Relaxed structures from a DFT study of these cases:
- C on O's site with added F near the interface of amorphous Al2O3 on amorphous InGaZnO4
- C on O's site near the interface of amorphous Al2O3 on amorphous InGaZnO4

They can include metastable forms and reference structures, such as a clean host or a free molecule. Learned potentials proposed many of the starting structures, and made any amorphous part.

A periodic cell (Al52CGa20In20O157Zn20, charge +1, net moment 1 μB), relaxed in r2SCAN:
270
Lattice="11 0 0 0 11 0 0 0 25.6374" pbc="T T T"
O 7.585 9.486 0.248
Ga 8.264 3.724 0.315
O 0.265 9.909 0.265
In 2.567 3.922 0.51
Zn 6.867 0.246 0.571
O 5.694 7.184 0.643
Zn 3.611 0.479 0.666
Ga 5.692 5.298 1.077
O 8.979 5.291 1.072
In 10.954 6.113 1.14
In 3.566 7.496 1.085
O 1.377 7.691 1.125
In 9.407 9.062 1.116
O 5.883 3.218 1.178
O 3.838 5.37 1.339
O 3.096 2.163 1.604
O 9.021 2.619 1.613
Zn 10.92 2.857 1.645
O 3.346 9.727 1.556
O 0.418 0.952 1.765
Zn 1.482 9.61 1.843
O 5.605 0.271 2.102
O 0.909 4.413 2.167
Ga 5.776 2.03 2.526
O 9.687 7.464 2.55
O 8.871 10.457 2.653
O 6.419 5.538 2.867
Zn 8.484 5.716 2.933
Ga 10.446 0.259 3.147
O 4.386 7.692 3.095
Ga 2.859 1.928 3.388
In 4.419 9.866 3.39
Zn 8.773 2.76 3.522
O 0.469 9.663 3.528
O 1.145 6.647 3.691
O 7.099 1.868 3.82
O 4.6 2.611 3.866
Zn 5.013 4.624 3.942
Ga 1.35 4.789 3.944
Ga 10.817 7.891 3.963
O 2.985 0.259 4.106
In 6.159 7.331 4.242
O 1.658 2.892 4.348
O 9.272 4.447 4.253
Zn 2.968 7.044 4.268
O 6.195 9.416 4.389
In 7.675 10.879 4.437
O 10.019 1.42 4.484
O 3.221 5.095 4.548
Zn 1.715 10.074 5.012
O 8.007 6.884 5.06
O 3.062 8.727 5.184
Ga 5.717 2.254 5.456
O 6.227 4.06 5.47
Zn 0.035 2.725 5.598
O 0.774 4.735 5.823
O 10.757 7.993 5.767
O 8.921 10.088 5.923
In 8.287 4.962 5.981
O 5.178 6.701 6.045
O 6.718 0.88 6.121
In 2.719 3.836 6.264
O 4.12 2.172 6.535
Zn 0.342 6.376 6.685
In 8.809 8.132 6.711
O 1.076 10.584 6.787
In 4.06 8.163 6.913
Zn 2.768 0.777 7.076
O 9.637 2.482 7.136
Zn 5.55 5.093 7.083
In 9.997 0.312 7.202
O 1.407 2.39 7.155
O 9.474 6.148 7.416
O 4.295 10.23 7.362
O 1.905 7.391 7.62
O 7.306 4.506 7.829
O 7.031 8.617 7.816
In 6.444 10.68 7.768
O 3.935 4.423 7.888
Ga 1.077 9.05 7.875
O 10.321 8.954 8.438
In 7.934 2.546 8.514
Ga 4.316 2.659 8.524
O 8.352 0.314 8.566
O 5.975 1.833 8.682
In 0.111 3.048 8.699
O 3.309 1.069 9.041
Zn 8.469 5.55 9.079
O 4.279 8.064 9.058
Ga 3.908 10.038 9.222
O 10.86 0.986 9.293
O 2.061 9.658 9.367
Zn 2.501 6.953 9.451
O 9.325 3.814 9.671
In 6.351 7.961 9.678
Zn 1.614 0.467 9.913
O 1.428 4.055 9.925
O 5.669 10.214 9.905
O 8.554 7.258 10.119
Ga 10.204 8.084 10.078
O 6.402 5.881 10.265
O 4.29 3.341 10.353
O 0.639 6.974 10.406
In 9.304 0.252 10.518
Zn 5.923 1.151 10.528
O 7.814 1.713 10.721
O 3.577 6.239 10.906
Ga 4.999 4.947 11.015
Ga 2.599 3.125 11.084
O 9.996 9.484 11.33
O 1.895 1.485 11.506
In 0.69 5.283 11.593
In 8.913 3.1 11.736
Zn 7.786 6.596 11.841
Ga 4.128 7.659 11.919
O 3.391 9.392 11.907
O 5.941 7.982 12.069
O 5.063 1.215 12.199
O 10.796 3.536 12.355
O 2.333 4.248 12.515
O 8.43 4.961 12.484
O 9.914 1.016 12.613
Zn 4.79 10.451 12.678
Ga 0.765 1.318 12.924
C 5.297 4.297 12.947
O 8.371 8.02 13.189
Ga 9.841 9.171 13.179
Ga 2.165 9.136 13.312
Ga 5.673 2.397 13.432
O 3.283 7.261 13.496
O 0.502 8.305 13.491
Zn 3.498 5.225 13.567
O 7.555 2.617 13.657
O 0.256 5.672 13.674
O 6.106 5.038 13.766
Ga 6.703 8.452 13.786
O 1.5 10.828 13.794
O 6.192 10.209 14.011
Al 0.037 3.987 14.141
Al 7.936 4.41 14.078
O 0.82 2.406 14.367
Al 0.489 7.011 14.73
O 9.548 10.153 14.7
In 9.197 1.301 14.759
O 9.413 3.68 14.916
O 3.084 9.285 15
O 7.733 5.807 15.148
O 5.252 1.63 15.162
O 5.736 7.656 15.212
O 4.079 5.78 15.427
Al 3.6 7.573 15.37
Al 5.898 5.774 15.534
Al 6.103 0.092 15.561
Al 1.945 10.555 15.551
O 1.922 6.806 15.684
O 3.039 3.491 15.758
O 10.212 7.404 15.845
O 0.663 4.312 16.006
O 7.715 0.553 16.123
Al 1.381 2.555 16.088
Al 2.413 5.114 16.152
Al 9.85 9.166 16.221
O 2.311 1.078 16.259
Al 4.588 2.858 16.325
Al 8.648 6.696 16.346
O 0.551 9.785 16.344
O 8.155 8.474 16.396
O 5.842 4.166 16.485
O 10.541 1.928 16.576
O 5.496 9.869 16.707
Al 9.787 3.602 16.762
Al 6.479 8.322 16.898
O 8.063 2.913 17.324
O 8.986 5.193 17.268
O 6.739 6.465 17.323
O 3.92 7.771 17.279
Al 7.25 4.465 17.562
O 2.785 10.274 17.699
Al 7.858 1.237 17.767
O 4.358 2.059 17.863
O 2.492 5.287 17.893
Al 4.231 9.408 17.863
O 1.576 2.656 18.034
Al 1.06 9.683 18.044
Al 2.684 1.149 18.112
Al 2.732 6.958 18.366
O 10.169 9.187 18.412
O 10.359 3.575 18.543
O 1.374 8.04 18.543
O 6.466 0.57 18.621
Al 10.884 1.828 18.606
O 9.294 0.856 18.721
Al 1.144 4.354 18.708
O 6.631 8.563 18.685
O 0.873 0.269 18.817
O 0.122 5.825 18.9
Al 7.165 6.86 19.142
Al 9.442 5.131 19.19
O 8.925 6.951 19.232
Al 10.701 7.523 19.23
O 7.412 4.857 19.297
Al 5.146 1.607 19.442
Al 9.471 10.346 19.609
O 4.524 9.425 19.652
O 3.383 1.001 19.829
Al 6.356 10.034 19.803
O 3.446 6.8 19.961
O 0.443 1.967 20.423
O 6.013 2.881 20.423
O 1.868 4.284 20.377
O 5.934 6.475 20.371
O 7.992 10.166 20.466
Al 0.943 0.254 20.71
Al 6.152 4.698 20.791
Al 4.82 7.836 20.773
O 2.072 9.842 20.832
O 5.58 0.44 20.862
O 9.73 4.817 20.916
Al 3.746 10.59 20.91
O 0.093 7.574 20.965
Al 2.934 5.531 21.08
O 10.429 10.4 21.05
Al 1.267 3.032 21.498
O 6.17 8.864 21.466
O 4.364 4.621 21.625
Al 6.608 1.738 21.804
Al 0.016 5.873 21.786
Al 1.656 8.243 21.773
O 3.577 8.266 22.03
O 1.775 6.329 22.145
Al 7.598 9.658 22.119
O 8.285 2.383 22.231
O 7.198 4.9 22.295
Al 8.897 4.244 22.393
O 0.979 0.526 22.52
O 2.667 2.507 22.521
O 0.338 3.981 22.625
O 3.851 10.986 22.713
Al 4.129 3.423 22.916
Al 10.593 10.279 22.863
O 6.992 0.145 22.977
O 9.053 9.107 22.976
O 5.617 2.485 23.093
O 9.77 5.996 23.077
Al 2.452 0.886 23.315
O 0.758 8.907 23.275
O 5.021 6.462 23.583
Al 4.13 7.924 23.649
Al 6.575 5.782 23.712
Al 5.341 10.841 23.674
Al 9.259 7.502 23.776
Al 8.709 1.746 23.854
O 9.991 0.54 24.179
O 9.296 3.563 24.218
O 7.566 7.193 24.2
O 5.352 9.151 24.249
Al 0.087 3.917 24.339
O 4.054 3.514 24.684
O 2.808 8.041 24.767
O 2.15 0.517 24.969
Al 5.706 2.679 24.993
Al 1.03 8.406 25.015
O 5.17 0.852 25.121
O 7.487 1.959 25.146
O 6.674 4.617 25.089
O 1.006 5.127 25.201
O 10.254 7.677 25.235
Al 6.549 8.245 25.211
O 0.561 2.557 25.355
Al 0.45 0.729 25.524

A periodic cell (Al52CGa20In20O157Zn20, charge +4), relaxed in r2SCAN:
270
Lattice="11 0 0 0 11 0 0 0 25.6374" pbc="T T T"
Ga 8.303 3.746 0.296
O 7.556 9.49 0.252
O 0.262 9.929 0.256
In 2.594 3.959 0.51
Zn 6.942 0.268 0.673
Zn 3.549 0.542 0.674
O 5.677 7.206 0.65
In 9.4 9.091 1.035
Ga 5.712 5.326 1.052
O 8.98 5.318 1.085
In 10.946 6.149 1.137
In 3.573 7.51 1.111
O 5.865 3.262 1.169
O 1.392 7.727 1.165
O 3.859 5.379 1.397
O 9.109 2.655 1.598
Zn 0.006 2.922 1.629
O 3.133 2.193 1.693
O 3.308 9.9 1.721
O 0.454 0.995 1.754
Zn 1.44 9.65 1.831
O 0.939 4.501 2.206
O 5.827 0.301 2.407
Ga 5.748 2.144 2.544
O 9.631 7.547 2.537
O 8.781 10.624 2.455
O 6.417 5.617 2.86
Zn 8.451 5.824 2.91
Ga 10.35 0.352 3.041
O 4.316 7.752 3.125
Ga 2.857 2.037 3.473
Zn 8.847 2.932 3.465
O 0.357 9.753 3.486
In 4.274 9.93 3.56
O 7.132 2.188 3.792
O 1.055 6.757 3.8
O 4.599 2.749 3.909
Zn 4.966 4.761 3.876
Ga 1.344 4.914 3.977
Ga 10.7 7.999 3.969
In 7.372 10.951 4.077
O 9.394 4.577 4.257
Zn 2.88 7.173 4.284
In 6.056 7.378 4.301
O 1.675 3.047 4.403
O 2.955 0.477 4.48
O 10.099 1.498 4.468
O 3.224 5.243 4.59
O 5.998 9.457 4.603
O 7.949 6.958 5.017
Zn 1.522 10.123 4.988
O 2.974 8.887 5.176
Ga 5.863 2.52 5.402
O 6.2 4.347 5.517
O 8.707 10.059 5.486
Zn 0.121 2.98 5.621
O 10.689 8.193 5.79
O 6.735 1.004 5.909
O 0.869 4.89 5.943
In 8.304 5.051 5.928
O 5.122 6.893 6.179
In 2.832 4.031 6.317
In 9.797 0.528 6.403
Zn 2.914 0.897 6.58
O 4.297 2.38 6.589
In 8.681 8.257 6.593
Zn 0.322 6.556 6.672
O 0.834 10.767 6.694
In 3.901 8.327 6.956
O 9.868 2.572 7.077
O 1.686 2.45 7.172
Zn 5.737 5.397 7.291
O 9.436 6.332 7.36
O 4.234 10.46 7.401
In 6.447 10.795 7.497
O 1.781 7.68 7.598
O 7.492 4.406 7.796
Ga 0.845 9.296 7.802
O 7.059 8.834 7.865
O 4.013 4.538 8.021
O 8.493 0.4 8.099
In 8.159 2.531 8.466
Ga 4.505 2.573 8.481
O 6.152 1.706 8.617
O 10.166 9.088 8.594
In 0.4 2.935 8.736
Zn 8.671 5.482 8.973
O 4.157 8.295 9.1
O 5.896 6.062 9.336
O 1.987 9.76 9.303
Ga 3.92 10.255 9.277
O 3.461 1.205 9.447
O 9.619 3.823 9.605
Zn 2.272 7.664 9.569
O 10.947 1.178 9.738
In 6.293 8.076 9.655
Ga 4.372 5.173 9.779
In 9.375 10.898 9.918
O 1.882 3.717 10.133
O 8.419 7.066 10.143
Ga 10.05 7.948 10.069
Zn 1.583 0.378 10.193
O 5.646 10.2 10.168
O 4.673 3.408 10.256
O 0.553 6.936 10.297
Zn 6.218 1.161 10.514
O 8.125 1.527 10.546
O 3.232 6.241 10.851
Ga 3.19 2.539 11.029
In 1.088 5.233 11.336
O 9.851 9.39 11.277
In 9.274 2.897 11.6
O 2.136 1.251 11.781
Zn 7.872 6.393 11.913
Ga 4.114 7.536 11.912
O 3.39 9.298 11.86
O 5.949 7.72 11.968
O 5.152 1.222 12.09
O 10.867 3.931 12.317
O 8.073 4.572 12.281
Zn 4.999 10.341 12.266
O 3.595 3.722 12.681
O 10.062 1.252 12.847
Ga 0.909 1.239 13.129
C 4.85 3.812 13.09
Ga 9.846 8.988 13.088
O 8.347 7.826 13.173
O 5.303 4.955 13.296
O 0.577 8.203 13.34
Ga 2.255 9.161 13.365
O 3.325 7.322 13.536
Ga 5.779 2.125 13.556
O 1.162 5.536 13.611
Zn 3.162 5.398 13.711
Ga 6.653 8.314 13.733
O 7.573 2.444 13.869
O 6.169 10.092 13.895
Al 8.013 4.182 13.987
O 1.425 10.712 13.985
Al 0.217 4.048 14.103
O 1.194 2.61 14.25
Al 0.697 6.956 14.617
O 9.523 9.975 14.569
In 9.202 1.116 14.794
O 9.565 3.932 14.773
O 7.448 5.591 14.915
O 3.121 9.255 15.068
O 5.225 1.453 15.228
O 5.72 7.592 15.21
O 10.175 7.183 15.442
O 4.042 5.761 15.509
Al 3.647 7.578 15.474
Al 6.094 10.91 15.522
Al 5.803 5.728 15.749
Al 1.959 10.431 15.745
O 1.947 6.841 15.798
O 3.072 3.473 15.868
O 0.692 4.326 16.032
Al 8.617 6.482 16.017
Al 9.852 8.952 16.002
O 7.72 0.327 16.115
Al 1.423 2.548 16.066
O 2.265 1.035 16.298
O 10.546 1.931 16.298
Al 2.424 5.097 16.262
O 8.206 8.243 16.31
Al 4.57 2.728 16.386
O 0.469 9.614 16.391
O 5.813 4.047 16.51
Al 9.829 3.584 16.66
O 5.506 9.751 16.711
Al 6.533 8.243 16.92
O 8.907 5.124 17.112
O 8.091 2.773 17.167
O 6.654 6.379 17.286
O 3.947 7.709 17.347
Al 7.275 4.288 17.542
O 2.717 10.162 17.642
Al 7.862 1.119 17.727
O 4.311 1.947 17.916
Al 4.216 9.364 17.88
O 2.503 5.248 17.985
O 1.51 2.612 18.051
Al 0.958 9.574 18.127
Al 2.621 1.078 18.161
Al 2.748 6.921 18.444
O 10.285 3.501 18.482
O 6.468 0.508 18.623
O 1.366 7.951 18.616
O 10.183 9.09 18.593
O 9.325 0.791 18.676
Al 10.876 1.802 18.714
Al 1.133 4.316 18.74
O 6.729 8.501 18.68
O 0.882 0.23 18.825
O 0.072 5.74 18.881
Al 7.178 6.771 19.119
Al 9.418 5.038 19.236
O 7.439 4.722 19.256
O 8.911 6.822 19.306
Al 10.668 7.431 19.306
Al 5.123 1.508 19.48
O 4.552 9.355 19.645
Al 9.466 10.311 19.66
Al 6.378 9.961 19.814
O 3.347 0.885 19.872
O 3.463 6.759 20.031
O 5.943 6.381 20.328
O 1.856 4.26 20.409
O 0.444 1.936 20.462
O 5.991 2.802 20.451
O 7.986 10.196 20.515
Al 0.973 0.21 20.737
Al 6.138 4.619 20.789
Al 4.857 7.76 20.798
O 2.054 9.77 20.843
O 5.573 0.355 20.884
O 9.759 4.707 20.952
O 0.094 7.467 21.027
Al 3.753 10.469 20.972
Al 2.947 5.482 21.13
O 10.433 10.403 21.088
Al 1.288 2.996 21.532
O 6.223 8.776 21.453
O 4.381 4.57 21.655
Al 6.603 1.665 21.825
Al 0.054 5.783 21.848
Al 1.657 8.187 21.79
O 3.616 8.311 22.032
O 1.824 6.308 22.209
Al 7.599 9.628 22.15
O 8.265 2.353 22.259
O 7.181 4.865 22.291
Al 8.864 4.2 22.407
O 0.999 0.498 22.542
O 2.689 2.467 22.531
O 0.425 3.994 22.661
O 3.872 10.959 22.771
Al 4.146 3.37 22.935
Al 10.604 10.26 22.882
O 6.999 0.117 23.021
O 9.068 9.091 23.003
O 5.608 2.391 23.141
O 9.771 5.935 23.111
Al 2.47 0.861 23.326
O 0.775 8.887 23.288
O 5.025 6.481 23.576
Al 6.575 5.784 23.692
Al 4.141 7.95 23.658
Al 9.275 7.469 23.767
Al 5.356 10.864 23.754
Al 8.701 1.721 23.874
O 10.006 0.545 24.204
O 9.32 3.538 24.223
O 7.576 7.184 24.204
O 5.362 9.158 24.262
Al 0.102 3.949 24.353
O 4.069 3.495 24.706
O 2.84 8.088 24.815
O 2.148 0.524 24.984
Al 5.724 2.668 25.022
Al 1.049 8.416 25.019
O 6.695 4.629 25.084
O 7.504 1.966 25.192
O 1.018 5.159 25.231
O 10.277 7.671 25.234
Al 6.549 8.24 25.201
O 5.205 0.828 25.263
O 0.619 2.594 25.36
Al 0.444 0.761 25.505

A periodic cell (Al52CGa20In20O157Zn20, charge +2), relaxed in r2SCAN:
270
Lattice="11 0 0 0 11 0 0 0 25.6374" pbc="T T T"
O 7.584 9.489 0.231
O 0.281 9.919 0.247
Ga 8.304 3.75 0.317
In 2.585 3.943 0.509
O 5.702 7.191 0.646
Zn 6.954 0.261 0.678
Zn 3.559 0.533 0.67
Ga 5.702 5.306 1.068
O 8.987 5.318 1.101
In 3.581 7.511 1.079
O 1.399 7.72 1.14
In 9.419 9.088 1.054
O 5.866 3.231 1.181
In 10.964 6.139 1.164
O 3.85 5.381 1.341
O 9.088 2.646 1.608
Zn 10.989 2.89 1.639
O 3.346 9.826 1.618
O 3.109 2.188 1.656
O 0.428 0.969 1.755
Zn 1.47 9.643 1.839
O 0.947 4.458 2.183
O 5.836 0.279 2.363
O 9.652 7.54 2.532
O 8.804 10.598 2.475
Ga 5.789 2.111 2.569
O 6.407 5.556 2.856
Zn 8.468 5.805 2.949
Ga 10.377 0.302 3.09
O 4.311 7.702 3.084
Ga 2.847 2.001 3.445
Zn 8.85 2.861 3.498
O 0.404 9.722 3.5
In 4.283 9.88 3.501
O 1.049 6.697 3.71
O 7.152 2.092 3.833
O 4.596 2.677 3.903
Zn 4.978 4.693 3.934
Ga 1.331 4.857 3.974
Ga 10.742 7.972 3.964
In 7.383 10.916 4.122
O 2.935 0.366 4.245
O 9.403 4.522 4.245
Zn 2.874 7.104 4.229
In 6.064 7.318 4.247
O 1.654 2.997 4.382
O 10.114 1.452 4.509
O 6.035 9.382 4.484
O 3.209 5.182 4.581
O 7.96 6.865 4.963
Zn 1.593 10.155 5.027
O 2.945 8.803 5.121
Ga 5.751 2.424 5.478
O 6.186 4.237 5.498
O 8.762 10.052 5.488
Zn 0.127 2.929 5.648
O 10.673 8.12 5.773
O 0.846 4.887 5.912
In 8.331 4.964 5.938
O 6.624 0.909 5.963
O 5.11 6.813 6.092
In 2.791 4.028 6.367
In 9.783 0.517 6.492
In 8.672 8.204 6.542
O 4.171 2.346 6.616
Zn 0.289 6.522 6.726
O 0.868 10.732 6.748
In 3.894 8.245 6.888
Zn 2.745 0.884 7.011
O 9.742 2.607 7.055
O 1.527 2.513 7.19
Zn 5.723 5.343 7.233
O 4.2 10.333 7.272
O 9.398 6.283 7.385
O 1.752 7.638 7.629
In 6.382 10.762 7.633
O 7.447 4.372 7.745
O 7.062 8.762 7.764
Ga 0.864 9.275 7.909
O 4.044 4.551 8.035
O 8.437 0.396 8.151
In 8.045 2.517 8.52
Ga 4.369 2.576 8.553
O 10.167 9.092 8.643
O 6.049 1.8 8.712
In 0.18 3.034 8.742
O 3.309 1.038 9.047
Zn 8.484 5.503 9.009
O 4.194 8.236 9.016
Ga 3.898 10.151 9.162
O 6.022 6.024 9.254
O 1.99 9.699 9.397
O 10.957 1.134 9.574
Zn 2.294 7.514 9.573
In 6.325 8.059 9.588
O 9.375 3.799 9.685
Ga 4.513 5.177 9.841
O 5.713 10.242 9.829
O 1.512 4.022 9.98
In 9.379 10.921 9.985
Zn 1.668 0.505 10.076
Ga 10.055 7.979 10.142
O 8.405 7.119 10.178
O 4.257 3.376 10.287
O 0.54 6.975 10.425
Zn 6.128 1.085 10.576
O 8.055 1.463 10.603
O 3.419 6.363 10.773
Ga 2.661 3.122 11.202
O 9.828 9.414 11.348
In 0.805 5.279 11.592
O 2.122 1.44 11.675
In 9.12 2.838 11.72
O 5.935 4.557 11.799
Ga 4.193 7.596 11.914
O 3.467 9.358 11.933
Zn 7.935 6.514 11.995
O 6.029 7.763 12.008
O 5.239 1.296 12.224
O 10.937 3.491 12.342
O 8.476 4.785 12.456
O 2.45 4.313 12.578
Zn 4.725 10.581 12.689
O 10.031 1.003 12.833
C 5.377 4.36 12.876
Ga 0.87 1.279 13.011
Ga 9.847 9.154 13.194
O 8.386 7.934 13.297
Ga 2.228 9.092 13.349
Zn 3.774 5.265 13.521
O 3.337 7.249 13.497
O 0.537 8.285 13.464
Ga 5.821 2.423 13.557
O 0.293 5.646 13.644
O 7.705 2.49 13.716
Ga 6.669 8.393 13.76
O 1.581 10.776 13.864
O 6.148 10.142 13.989
Al 0.19 3.954 14.119
Al 8.147 4.216 14.059
O 1.038 2.436 14.385
Al 0.538 6.976 14.698
In 9.306 1.159 14.843
O 9.58 10.027 14.762
O 9.578 3.693 14.918
O 7.472 5.579 14.98
O 3.145 9.236 15.041
O 5.314 1.571 15.224
O 5.742 7.616 15.235
Al 3.639 7.537 15.393
O 4.115 5.746 15.495
Al 6.135 0.012 15.558
Al 2 10.481 15.622
O 1.959 6.769 15.673
O 3.108 3.451 15.829
Al 5.845 5.768 15.832
O 10.195 7.266 15.766
O 7.751 0.417 16.143
Al 1.472 2.521 16.118
O 0.734 4.28 16.058
Al 2.455 5.078 16.168
Al 8.588 6.563 16.157
Al 9.886 9.023 16.248
O 2.356 1.02 16.311
Al 4.612 2.767 16.396
O 8.174 8.339 16.353
O 0.592 9.665 16.364
O 10.609 1.875 16.555
O 5.836 4.095 16.608
Al 9.878 3.568 16.737
O 5.523 9.823 16.731
Al 6.522 8.31 16.912
O 8.935 5.122 17.161
O 8.126 2.787 17.27
O 6.734 6.432 17.307
O 3.957 7.717 17.313
Al 7.311 4.286 17.598
O 2.802 10.199 17.719
Al 7.887 1.131 17.77
O 4.369 1.971 17.924
O 2.53 5.255 17.915
Al 4.26 9.357 17.887
O 1.598 2.609 18.069
Al 1.08 9.613 18.072
Al 2.695 1.08 18.164
Al 2.767 6.915 18.403
O 10.175 9.11 18.413
O 10.357 3.527 18.528
Al 10.907 1.78 18.615
O 1.394 7.976 18.581
O 6.495 0.512 18.654
O 9.334 0.784 18.715
Al 1.175 4.318 18.702
O 6.703 8.52 18.692
O 0.902 0.217 18.821
O 0.12 5.763 18.865
Al 7.203 6.806 19.134
Al 9.461 5.07 19.216
Al 10.714 7.45 19.242
O 7.463 4.769 19.293
O 8.947 6.869 19.267
Al 5.16 1.529 19.49
Al 9.495 10.282 19.621
O 4.57 9.364 19.668
Al 6.394 9.976 19.828
O 3.39 0.919 19.886
O 3.477 6.758 19.998
O 5.962 6.405 20.341
O 0.46 1.927 20.429
O 1.874 4.266 20.388
O 6.028 2.821 20.455
O 8.023 10.143 20.501
Al 0.979 0.212 20.713
Al 6.165 4.64 20.801
Al 4.863 7.776 20.79
O 2.086 9.787 20.842
O 5.605 0.372 20.898
O 9.766 4.752 20.937
O 0.118 7.498 20.974
O 10.468 10.345 21.049
Al 3.773 10.497 20.965
Al 2.958 5.488 21.108
Al 1.284 2.998 21.499
O 6.226 8.789 21.472
O 4.391 4.575 21.645
Al 6.627 1.681 21.835
Al 0.057 5.812 21.816
Al 1.674 8.2 21.776
O 3.619 8.281 22.027
Al 7.617 9.627 22.15
O 1.82 6.307 22.178
O 8.291 2.359 22.258
O 7.206 4.871 22.302
Al 8.898 4.215 22.405
O 0.997 0.493 22.521
O 2.687 2.474 22.516
O 0.401 3.978 22.64
O 3.88 10.961 22.764
Al 4.15 3.372 22.93
Al 10.617 10.251 22.863
O 7.014 0.116 23.017
O 9.083 9.088 22.996
O 5.622 2.406 23.133
O 9.79 5.958 23.091
Al 2.468 0.864 23.312
O 0.781 8.878 23.274
O 5.038 6.462 23.573
Al 6.589 5.773 23.711
Al 4.155 7.931 23.651
Al 5.367 10.851 23.746
Al 9.286 7.474 23.776
Al 8.721 1.733 23.88
O 10.014 0.539 24.187
O 9.321 3.555 24.226
O 7.588 7.18 24.201
Al 0.109 3.938 24.346
O 5.371 9.144 24.257
O 4.07 3.484 24.697
O 2.837 8.061 24.778
O 2.15 0.528 24.969
Al 5.726 2.656 25.028
Al 1.052 8.404 25.015
O 6.697 4.617 25.097
O 5.21 0.822 25.24
O 7.513 1.961 25.184
O 1.015 5.152 25.219
O 10.282 7.668 25.234
Al 6.566 8.237 25.207
O 0.6 2.578 25.354
Al 0.448 0.746 25.51
